Relaxed surfaces of La2CaO2 (I4/mmm)

Miller indices refer to the conventional cell with roughly a = 4.1 Å, c = 17.4 Å. A slab's termination, or an adsorbate's site, needn't be the most stable one. Unless it was free, the lattice is the bulk crystal's, which may come from another functional.

A (103) slab (8 Ca, 16 La and 16 O atoms), relaxed in PBEsol:
40
Lattice="4.1161 0 0 0 21.2929 0 0 0 27.3764" pbc="T T F"
O 2.058 3.51 7.907
O 0 14.156 7.907
La 0 4.366 8.437
La 2.058 15.012 8.437
La 2.058 1.399 8.87
La 0 12.045 8.87
Ca 2.058 8.103 8.964
Ca 0 18.749 8.964
O 0 2.296 9.456
O 2.058 12.943 9.456
O 2.058 1.18 11.162
O 0 11.826 11.162
La 0 2.102 11.862
La 2.058 12.749 11.862
Ca 2.058 5.814 11.987
Ca 0 16.461 11.987
La 0 9.67 12.19
La 2.058 20.316 12.19
O 2.058 10.626 12.858
O 0 21.273 12.858
O 0 9.378 14.518
O 2.058 20.024 14.518
La 2.058 10.334 15.187
La 0 20.981 15.187
Ca 2.058 3.544 15.389
Ca 0 14.19 15.389
La 0 7.255 15.514
La 2.058 17.902 15.514
O 2.058 8.178 16.215
O 0 18.825 16.215
O 0 7.062 17.92
O 2.058 17.708 17.92
Ca 2.058 1.255 18.412
Ca 0 11.902 18.412
La 2.058 7.959 18.506
La 0 18.606 18.506
La 0 4.992 18.939
La 2.058 15.639 18.939
O 2.058 5.848 19.47
O 0 16.495 19.47

A (001) slab (2 Ca, 4 La and 4 O atoms, net moment 0.1 μB), relaxed in PBEsol with the first 4 atoms held:
10
Lattice="4.1161 0 0 0 4.1161 0 0 0 29.7991" pbc="T T F"
Ca 0 0 13.306
La 2.058 2.058 16.493
O 2.058 0 17.642
O 0 2.058 17.642
La 0 0 7.879
O 2.058 0 8.968
O 0 2.058 8.968
La 2.058 2.058 10.172
La 0 0 18.79
Ca 2.058 2.058 21.792

A (107) slab (10 Ca, 20 La and 20 O atoms), relaxed in PBEsol:
50
Lattice="4.1161 0 0 0 33.6314 0 0 0 25.1936" pbc="T T F"
La 2.058 0.041 7.878
La 0 16.857 7.878
O 2.058 2.329 7.989
O 0 19.145 7.989
O 0 0.525 8.769
La 0 2.868 8.847
Ca 2.058 9.421 8.751
O 2.058 17.34 8.769
La 2.058 19.684 8.847
Ca 0 26.237 8.751
O 0 15.498 9.729
O 2.058 32.314 9.729
La 0 13.1 9.964
La 2.058 29.915 9.964
Ca 2.058 6.151 10.766
O 2.058 13.724 10.846
La 2.058 16.083 10.833
Ca 0 22.966 10.766
O 0 30.539 10.846
La 0 32.899 10.833
O 0 11.981 11.978
O 2.058 28.797 11.978
La 0 9.619 12.214
La 2.058 26.434 12.214
Ca 2.058 2.71 12.597
Ca 0 19.526 12.597
La 2.058 12.618 12.98
La 0 29.434 12.98
O 2.058 10.256 13.215
O 0 27.071 13.215
O 0 8.513 14.348
O 2.058 25.329 14.348
La 0 6.154 14.361
Ca 0 16.086 14.428
La 2.058 22.969 14.361
Ca 2.058 32.902 14.428
La 2.058 9.137 15.23
La 0 25.953 15.23
O 2.058 6.738 15.464
O 0 23.554 15.464
La 0 2.553 16.347
La 2.058 19.368 16.347
O 0 4.896 16.425
Ca 0 12.816 16.443
O 2.058 21.712 16.425
Ca 2.058 29.631 16.443
O 2.058 3.092 17.205
O 0 19.907 17.205
La 2.058 5.38 17.316
La 0 22.196 17.316

A (104) slab (8 Ca, 16 La and 16 O atoms, net moment 2.7 μB), relaxed in PBEsol with the first 13 atoms held:
40
Lattice="4.1161 0 0 0 23.9162 0 0 0 27.5818" pbc="T T F"
Ca 0 0 12.298
O 2.058 5.979 12.298
O 2.058 17.937 12.298
La 2.058 3.729 13
La 0 6.812 13.089
O 0 4.562 13.791
Ca 2.058 10.541 13.791
O 0 16.52 13.791
La 0 14.27 14.493
La 2.058 17.354 14.582
O 2.058 3.145 15.284
O 2.058 15.104 15.284
Ca 0 21.083 15.284
O 0 22.224 7.984
La 0 20.018 8.569
La 2.058 23.001 8.661
O 2.058 20.752 9.278
O 2.058 8.803 9.417
Ca 0 2.696 9.572
La 2.058 6.567 10.049
La 0 9.574 10.067
O 0 7.368 10.757
O 0 19.345 10.767
Ca 2.058 13.244 11.061
La 0 17.095 11.551
La 2.058 20.2 11.632
La 2.058 0.909 15.979
La 0 4.004 16.065
Ca 2.058 7.813 16.579
O 0 1.725 16.807
O 0 13.712 16.832
La 0 11.514 17.549
La 2.058 14.523 17.534
Ca 0 18.437 18.015
O 2.058 12.288 18.179
O 2.058 0.389 18.336
La 0 1.195 19.04
La 2.058 22.104 19.031
Ca 2.058 5.142 19.328
O 0 22.878 19.678

A (102) slab (6 Ca, 12 La and 12 O atoms), relaxed in PBEsol:
30
Lattice="4.1161 0 0 0 19.201 0 0 0 25.9217" pbc="T T F"
La 0 14.139 7.917
O 2.058 14.971 8.288
O 2.058 5.69 8.406
Ca 2.058 10.414 8.652
La 0 6.62 8.784
La 2.058 3.761 9.704
O 0 4.748 10.132
O 0 14.389 10.138
Ca 0 19.136 10.476
La 2.058 15.421 10.603
La 0 12.46 11.568
O 2.058 3.91 12.003
Ca 2.058 8.66 12.022
O 2.058 13.539 12.024
La 0 4.96 12.527
La 2.058 1.998 13.406
O 0 3.048 13.93
O 0 12.617 13.911
Ca 0 17.496 13.912
La 2.058 13.697 14.366
La 0 10.735 15.33
Ca 2.058 7.022 15.459
O 2.058 2.207 15.802
O 2.058 11.767 15.796
La 0 3.193 16.231
La 2.058 0.334 17.147
Ca 0 15.741 17.283
O 0 1.262 17.527
O 0 11.184 17.645
La 2.058 12.016 18.017

A (105) slab (8 Ca, 16 La and 16 O atoms), relaxed in PBEsol:
40
Lattice="4.1161 0 0 0 26.9158 0 0 0 26.2509" pbc="T T F"
Ca 0 26.595 8.23
O 2.058 5.872 8.52
O 0 19.475 8.674
La 2.058 3.571 8.899
La 0 17.204 8.983
La 0 6.563 9.248
La 2.058 20.162 9.419
O 0 4.299 9.684
O 2.058 17.859 9.782
Ca 2.058 10.126 10.722
Ca 0 23.688 10.719
O 2.058 2.787 11.052
O 0 16.232 11.061
La 2.058 0.451 11.595
La 0 13.909 11.605
La 0 3.519 11.966
La 2.058 16.988 12.038
O 2.058 14.65 12.444
O 0 1.232 12.458
Ca 2.058 7.14 13.092
Ca 0 20.644 13.166
O 0 13.134 13.812
O 2.058 26.552 13.802
La 0 10.796 14.219
La 2.058 24.265 14.294
La 0 0.417 14.665
La 2.058 13.875 14.651
O 2.058 11.553 15.196
O 0 24.997 15.208
Ca 2.058 4.096 15.541
Ca 0 17.658 15.534
O 0 9.926 16.475
O 2.058 23.485 16.576
La 0 7.623 16.839
La 2.058 21.22 17.01
La 2.058 10.581 17.274
La 0 24.213 17.361
O 2.058 8.311 17.584
O 0 21.911 17.739
Ca 2.058 1.189 18.03

A (105) slab (8 Ca, 16 La and 16 O atoms), relaxed in PBEsol with the first 16 atoms held:
40
Lattice="4.1161 0 0 0 26.9158 0 0 0 25.5878" pbc="T T F"
La 0 10.791 10.921
La 2.058 24.249 10.921
La 0 0.388 11.351
La 2.058 13.846 11.351
O 2.058 11.532 11.799
O 0 24.99 11.799
Ca 2.058 4.016 12.462
Ca 0 17.474 12.462
O 0 9.958 13.125
O 2.058 23.416 13.125
La 0 7.644 13.573
La 2.058 21.102 13.573
La 2.058 10.699 14.004
La 0 24.157 14.004
O 2.058 8.385 14.452
O 0 21.843 14.452
O 2.058 2.85 7.986
O 0 16.308 7.986
La 2.058 0.587 8.292
La 0 14.045 8.292
La 0 3.54 8.751
La 2.058 16.998 8.751
O 0 1.233 9.088
O 2.058 14.691 9.088
Ca 2.058 7.047 10.048
Ca 0 20.505 10.048
O 0 13.099 10.391
O 2.058 26.557 10.391
Ca 2.058 0.985 14.925
Ca 0 14.443 14.925
O 0 6.852 15.849
O 2.058 20.31 15.849
La 0 4.588 16.319
La 2.058 18.046 16.319
La 2.058 7.585 16.629
La 0 21.042 16.629
O 2.058 5.29 17.028
O 0 18.748 17.028
Ca 0 11.453 17.366
Ca 2.058 24.911 17.366

A (112) slab (8 Ca, 16 La and 16 O atoms), relaxed in PBEsol:
40
Lattice="5.821 0 0 0 18.2974 0 0 0 25.9461" pbc="T T F"
La 0 5.232 8.107
La 0 14.381 8.108
O 1.344 3.751 8.857
O 4.477 3.751 8.857
O 1.344 12.9 8.857
O 4.477 12.9 8.857
Ca 2.911 8.004 9.477
Ca 2.911 17.152 9.477
La 0 2.11 9.807
La 0 11.26 9.807
La 2.911 4.215 10.475
La 2.911 13.364 10.475
O 1.447 2.655 11.55
O 4.374 2.655 11.55
O 1.447 11.805 11.551
O 4.374 11.805 11.551
Ca 0 7.222 11.759
Ca 0 16.371 11.759
La 2.911 1.187 12.657
La 2.911 10.336 12.657
La 0 3.332 13.289
La 0 12.481 13.289
Ca 2.911 6.446 14.187
Ca 2.911 15.594 14.187
O 1.463 1.863 14.395
O 4.358 1.863 14.395
O 1.463 11.012 14.396
O 4.358 11.012 14.396
La 0 0.304 15.471
La 0 9.453 15.471
La 2.911 2.408 16.139
La 2.911 11.557 16.139
Ca 0 5.664 16.469
Ca 0 14.813 16.469
O 1.567 0.768 17.089
O 4.254 0.768 17.089
O 1.567 9.917 17.089
O 4.254 9.917 17.089
La 2.911 8.436 17.839
La 2.911 17.584 17.839

A (215) slab (14 Ca, 28 La and 28 O atoms), relaxed in PBEsol:
70
Lattice="9.2038 0 0 0 19.6372 0 0 0 26.7584" pbc="T T F"
La 8.061 4.112 8.108
O 6.413 5.529 8.118
La 3.46 13.93 8.108
O 1.811 15.348 8.118
O 9.029 5.844 8.896
O 4.427 15.663 8.896
La 7.399 7.433 9.136
La 2.797 17.252 9.136
Ca 5.248 1.264 9.216
Ca 0.647 11.082 9.216
La 4.548 5.135 9.409
La 9.15 14.954 9.409
O 2.859 6.525 9.768
O 7.461 16.344 9.768
O 5.535 7.001 10.41
O 0.933 16.82 10.41
Ca 1.66 1.903 10.525
Ca 6.262 11.721 10.525
La 3.642 8.404 10.793
La 8.244 18.223 10.793
La 0.98 5.917 10.916
La 5.582 15.735 10.916
O 8.281 7.341 11.257
O 3.679 17.16 11.257
Ca 7.261 2.747 11.915
Ca 2.659 12.566 11.915
O 1.842 7.785 12.128
O 6.444 17.604 12.128
La 9.186 9.17 12.483
La 4.584 18.989 12.483
La 6.434 6.743 12.604
La 1.832 16.561 12.604
O 4.606 8.197 12.928
O 0.004 18.015 12.928
Ca 3.682 3.451 13.379
Ca 8.283 13.27 13.379
O 7.359 8.524 13.831
O 2.757 18.342 13.831
La 0.929 0.159 14.155
La 5.531 9.978 14.155
La 2.779 7.55 14.275
La 7.381 17.369 14.275
O 0.919 8.935 14.631
O 5.521 18.754 14.631
Ca 0.102 4.155 14.844
Ca 4.704 13.974 14.844
O 3.684 9.38 15.501
O 8.286 19.198 15.501
La 6.383 0.985 15.842
La 1.781 10.804 15.842
La 8.323 8.316 15.965
La 3.721 18.135 15.965
Ca 5.703 4.999 16.234
Ca 1.102 14.818 16.234
O 6.43 9.719 16.348
O 1.828 19.538 16.348
O 4.504 0.377 16.99
O 9.106 10.195 16.99
La 2.815 1.767 17.35
La 7.417 11.585 17.35
Ca 2.115 5.638 17.542
Ca 6.716 15.457 17.542
La 4.566 9.288 17.622
La 9.167 19.106 17.622
O 7.538 1.058 17.862
O 2.936 10.876 17.862
O 0.95 1.373 18.64
La 8.505 2.79 18.65
O 5.552 11.191 18.64
La 3.903 12.609 18.65

A (101) slab (6 Ca, 12 La and 12 O atoms), relaxed in PBEsol:
30
Lattice="4.1161 0 0 0 17.8284 0 0 0 26.1827" pbc="T T F"
La 2.058 2.541 7.913
La 0 11.455 7.913
O 0 3.43 8.106
O 2.058 12.344 8.106
Ca 2.058 7.975 9.409
Ca 0 16.889 9.409
O 2.058 3.238 10.038
O 0 12.153 10.038
La 0 4.346 10.282
La 2.058 13.26 10.282
La 2.058 1.662 11.853
La 0 10.577 11.853
O 0 2.81 12.068
O 2.058 11.724 12.068
Ca 2.058 7.014 13.091
Ca 0 15.928 13.091
O 2.058 2.303 14.115
O 0 11.218 14.115
La 0 3.451 14.329
La 2.058 12.365 14.329
La 2.058 0.767 15.901
La 0 9.681 15.901
O 0 1.875 16.145
O 2.058 10.789 16.145
Ca 2.058 6.052 16.774
Ca 0 14.966 16.774
O 2.058 1.683 18.077
O 0 10.597 18.077
La 0 2.572 18.27
La 2.058 11.486 18.27

A (116) slab (12 Ca, 24 La and 24 O atoms), relaxed in PBEsol:
60
Lattice="5.821 0 0 0 24.6144 0 0 0 26.3165" pbc="T T F"
O 1.359 6.15 8.065
O 4.462 6.15 8.065
La 0 7.834 8.056
O 1.359 18.458 8.065
O 4.462 18.458 8.065
La 0 20.141 8.056
La 0 4.308 8.181
La 0 16.615 8.181
Ca 0 11.984 8.411
Ca 0 24.291 8.411
La 2.911 5.875 9.755
La 2.911 18.182 9.755
O 1.453 3.968 9.924
O 4.368 3.968 9.924
O 1.453 16.275 9.924
O 4.368 16.275 9.924
La 2.911 2.14 10.276
Ca 2.911 10.05 10.345
La 2.911 14.447 10.276
Ca 2.911 22.357 10.345
La 0 3.824 11.812
La 0 16.131 11.812
O 1.454 1.993 12.084
O 4.367 1.993 12.084
O 1.454 14.3 12.084
O 4.367 14.3 12.084
Ca 0 8.118 12.155
Ca 0 20.425 12.155
La 0 0.144 12.376
La 0 12.451 12.376
La 2.911 1.839 13.94
La 2.911 14.146 13.94
Ca 2.911 6.172 14.162
O 1.456 12.297 14.232
O 4.365 12.297 14.232
Ca 2.911 18.479 14.162
O 1.456 24.604 14.232
O 4.365 24.604 14.232
La 2.911 10.466 14.505
La 2.911 22.773 14.505
Ca 0 4.24 15.971
La 0 12.15 16.04
Ca 0 16.547 15.971
La 0 24.457 16.04
O 1.458 10.322 16.392
O 4.363 10.322 16.392
O 1.458 22.629 16.392
O 4.363 22.629 16.392
La 0 8.415 16.562
La 0 20.722 16.562
Ca 2.911 2.306 17.906
Ca 2.911 14.613 17.906
La 2.911 9.982 18.136
La 2.911 22.289 18.136
La 2.911 6.456 18.26
O 1.551 8.139 18.251
O 4.27 8.139 18.251
La 2.911 18.763 18.26
O 1.551 20.447 18.251
O 4.27 20.447 18.251

A (118) slab (12 Ca, 24 La and 24 O atoms), relaxed in PBEsol:
60
Lattice="5.821 0 0 0 29.0354 0 0 0 26.073" pbc="T T F"
Ca 0 28.277 8.295
La 0 4.223 8.473
La 2.911 18.891 8.557
O 1.356 6.057 8.668
O 4.465 6.057 8.668
O 1.552 20.698 8.778
O 4.269 20.698 8.778
La 0 7.722 8.955
La 2.911 22.379 9.016
O 1.457 3.58 10.118
O 4.364 3.58 10.118
Ca 0 11.827 10.062
Ca 2.911 26.393 10.09
O 1.46 18.162 10.179
O 4.361 18.162 10.179
La 2.911 1.71 10.264
La 2.911 5.503 10.284
La 0 16.337 10.325
La 0 20.109 10.384
Ca 2.911 9.619 11.624
Ca 0 24.262 11.587
O 1.453 1.355 12.037
O 4.368 1.355 12.037
La 0 3.204 11.979
O 1.463 15.884 12.046
O 4.358 15.884 12.046
La 2.911 17.766 12.07
La 2.911 14.007 12.223
La 0 28.525 12.21
Ca 0 7.437 13.035
Ca 2.911 22.108 13.058
La 2.911 1.021 13.875
La 0 15.538 13.876
La 0 11.779 14.027
O 1.457 28.192 14.048
O 4.364 28.192 14.048
O 1.448 13.661 14.053
O 4.373 13.661 14.053
La 2.911 26.342 14.107
Ca 2.911 5.283 14.502
Ca 0 19.927 14.471
La 2.911 9.434 15.71
La 2.911 13.206 15.774
La 0 24.045 15.805
La 0 27.838 15.821
O 1.45 11.381 15.917
O 4.371 11.381 15.917
Ca 0 3.153 15.995
Ca 2.911 17.72 16.035
O 1.453 25.968 15.969
O 4.368 25.968 15.969
La 0 7.162 17.076
La 2.911 21.827 17.137
O 1.359 8.843 17.316
O 4.462 8.843 17.316
O 1.554 23.492 17.421
O 4.267 23.492 17.421
La 0 10.649 17.538
La 2.911 25.327 17.615
Ca 2.911 1.274 17.791

A (118) slab (12 Ca, 24 La and 24 O atoms), relaxed in PBEsol with the first 20 atoms held:
60
Lattice="5.821 0 0 0 29.0354 0 0 0 25.2556" pbc="T T F"
Ca 2.911 12.698 11.298
Ca 0 27.215 11.298
La 0 2.418 12.115
La 2.911 16.936 12.115
O 1.455 4.272 12.167
O 4.366 4.272 12.167
La 0 6.125 12.219
O 1.455 18.789 12.167
O 4.366 18.789 12.167
La 2.911 20.643 12.219
Ca 0 10.364 13.037
Ca 2.911 24.881 13.037
La 2.911 0.084 13.854
O 1.455 1.938 13.906
O 4.366 1.938 13.906
La 0 14.602 13.854
O 1.455 16.455 13.906
O 4.366 16.455 13.906
La 2.911 3.791 13.958
La 0 18.309 13.958
Ca 0 2.516 8.204
Ca 2.911 17.034 8.204
La 0 7.124 8.664
La 2.911 21.642 8.664
O 1.355 8.978 8.768
O 4.466 8.978 8.768
O 1.556 23.496 8.768
O 4.265 23.496 8.768
La 0 10.656 8.892
La 2.911 25.174 8.892
Ca 2.911 0.378 9.821
Ca 0 14.896 9.821
O 1.453 6.572 10.349
O 4.368 6.572 10.349
O 1.458 21.09 10.349
O 4.363 21.09 10.349
La 2.911 4.713 10.4
La 2.911 8.485 10.402
La 0 19.23 10.4
La 0 23.003 10.402
Ca 2.911 8.147 14.561
Ca 0 22.664 14.561
La 0 1.485 15.647
La 2.911 12.239 15.6
La 2.911 16.002 15.647
La 0 26.757 15.6
O 1.454 14.186 15.742
O 4.367 14.186 15.742
O 1.457 28.704 15.742
O 4.364 28.704 15.742
Ca 0 5.893 16.193
Ca 2.911 20.411 16.193
La 0 10.028 17.002
La 2.911 24.546 17.002
O 1.361 11.712 17.234
O 4.46 11.712 17.234
O 1.55 26.23 17.234
O 4.271 26.23 17.234
La 0 13.516 17.391
La 2.911 28.034 17.391

A (100) slab (6 Ca, 12 La and 12 O atoms), relaxed in PBEsol:
30
Lattice="4.1161 0 0 0 17.3467 0 0 0 25.9302" pbc="T T F"
O 0 3.673 7.918
O 0 13.674 7.918
La 2.058 2.741 7.999
La 2.058 14.605 7.999
Ca 2.058 8.673 8.309
La 0 5.203 9.718
La 0 12.143 9.718
O 2.058 4.094 9.827
O 2.058 13.253 9.827
Ca 0 0 10.286
O 0 4.289 11.893
Ca 2.058 8.673 11.861
O 0 13.058 11.893
La 2.058 3.143 12.025
La 2.058 14.204 12.025
La 0 5.529 13.908
La 0 11.818 13.908
O 2.058 4.383 14.04
O 2.058 12.964 14.04
Ca 0 0 14.077
Ca 2.058 8.673 15.648
O 0 4.577 16.106
O 0 12.77 16.106
La 2.058 3.467 16.214
La 2.058 13.88 16.214
Ca 0 0 17.631
La 0 5.929 17.934
La 0 11.417 17.934
O 2.058 4.998 18.014
O 2.058 12.349 18.014

A (115) slab (10 Ca, 20 La and 20 O atoms, net moment 0.2 μB), relaxed in PBEsol with the first 18 atoms held:
50
Lattice="5.821 0 0 2.9105 22.6426 0 0 0 26.6078" pbc="T T F"
La 5.821 8.977 11.346
O 1.455 7.161 11.722
O 4.366 7.161 11.722
La 5.821 5.346 12.099
Ca 5.821 1.033 12.28
La 2.911 19.363 12.461
O 4.366 17.547 12.837
O 7.276 17.547 12.837
La 2.911 15.732 13.213
Ca 2.911 11.419 13.394
La 2.911 7.106 13.575
O 1.455 5.291 13.952
O 4.366 5.291 13.952
La 2.911 3.475 14.328
Ca 5.821 21.805 14.509
La 5.821 17.492 14.69
O 4.366 15.677 15.067
O 7.276 15.677 15.067
La 5.821 0.307 8.196
Ca 5.821 4.31 8.39
O 4.27 21.289 8.438
O 7.372 21.289 8.438
La 2.911 19.474 8.777
La 2.911 10.762 9.338
Ca 2.911 14.943 9.333
O 1.553 9.133 9.633
O 4.268 9.133 9.633
La 2.911 7.276 9.904
La 5.821 21.216 10.151
Ca 2.911 2.717 10.323
O 4.365 19.353 10.552
O 7.277 19.353 10.552
La 5.821 17.558 11.016
Ca 5.821 13.181 11.398
Ca 5.821 9.661 15.418
La 5.821 13.817 15.493
La 5.821 5.242 15.773
O 1.459 3.444 16.234
O 4.362 3.444 16.234
Ca 2.911 20.087 16.411
La 5.821 1.558 16.602
La 2.911 15.554 16.866
O 4.265 13.742 17.201
O 7.377 13.742 17.201
Ca 2.911 7.869 17.462
La 2.911 12.075 17.456
La 2.911 3.274 18.005
O 1.56 1.443 18.308
O 4.261 1.443 18.308
La 5.821 22.418 18.487

A (110) slab (8 Ca, 16 La and 16 O atoms), relaxed in PBEsol:
40
Lattice="5.821 0 0 0 17.3467 0 0 0 27.282" pbc="T T F"
La 0 3.078 8.068
La 0 14.269 8.068
Ca 2.911 0 8.528
O 1.341 4.225 9.264
O 4.48 4.225 9.264
O 1.341 13.121 9.264
O 4.48 13.121 9.264
La 2.911 3.277 10.654
La 0 5.487 10.69
La 0 11.859 10.69
La 2.911 14.07 10.654
Ca 0 0 10.903
Ca 2.911 8.673 11.399
O 1.445 4.408 12.164
O 4.376 4.408 12.164
O 1.445 12.939 12.164
O 4.376 12.939 12.164
Ca 2.911 0 13.421
La 0 3.224 13.609
La 0 14.123 13.609
La 2.911 5.45 13.679
La 2.911 11.897 13.679
Ca 0 8.673 13.863
O 1.465 4.266 15.124
O 4.356 4.266 15.124
O 1.465 13.081 15.124
O 4.356 13.081 15.124
Ca 0 0 15.883
Ca 2.911 8.673 16.384
La 2.911 3.186 16.597
La 0 5.397 16.634
La 0 11.95 16.634
La 2.911 14.161 16.597
O 1.569 4.446 18.024
O 4.252 4.446 18.024
O 1.569 12.9 18.024
O 4.252 12.9 18.024
Ca 0 8.673 18.759
La 2.911 5.592 19.221
La 2.911 11.755 19.221

A (114) slab (10 Ca, 20 La and 20 O atoms), relaxed in PBEsol with the first 20 atoms held:
50
Lattice="5.821 0 0 0 20.8913 0 0 0 27.0831" pbc="T T F"
O 1.455 8.37 11.445
O 4.366 8.37 11.445
O 1.455 18.815 11.445
O 4.366 18.815 11.445
La 0 6.605 12.013
La 2.911 17.05 12.013
Ca 0 2.336 12.653
Ca 2.911 12.782 12.653
La 2.911 8.513 13.294
La 0 18.959 13.294
O 1.455 6.748 13.862
O 4.366 6.748 13.862
O 1.455 17.194 13.862
O 4.366 17.194 13.862
La 2.911 4.983 14.43
La 0 15.428 14.43
Ca 2.911 0.714 15.07
Ca 0 11.16 15.07
La 0 6.891 15.71
La 2.911 17.337 15.71
Ca 0 5.164 8.449
Ca 2.911 15.61 8.449
La 0 1.179 8.593
La 2.911 11.625 8.593
O 1.556 10.039 9.081
O 4.265 10.039 9.081
O 1.354 20.485 9.081
O 4.467 20.485 9.081
La 2.911 8.237 9.627
La 0 18.683 9.627
Ca 2.911 3.797 10.532
Ca 0 14.243 10.532
La 0 10.133 10.772
La 2.911 20.578 10.772
O 1.459 5.152 16.337
O 4.362 5.152 16.337
O 1.452 15.598 16.337
O 4.369 15.598 16.337
La 0 3.316 16.901
La 2.911 13.761 16.901
Ca 2.911 9.665 17.148
Ca 0 20.111 17.148
La 2.911 5.172 18.119
La 0 15.617 18.119
O 1.561 3.383 18.609
O 4.26 3.383 18.609
O 1.349 13.829 18.609
O 4.472 13.829 18.609
La 2.911 1.741 18.961
La 0 12.187 18.961
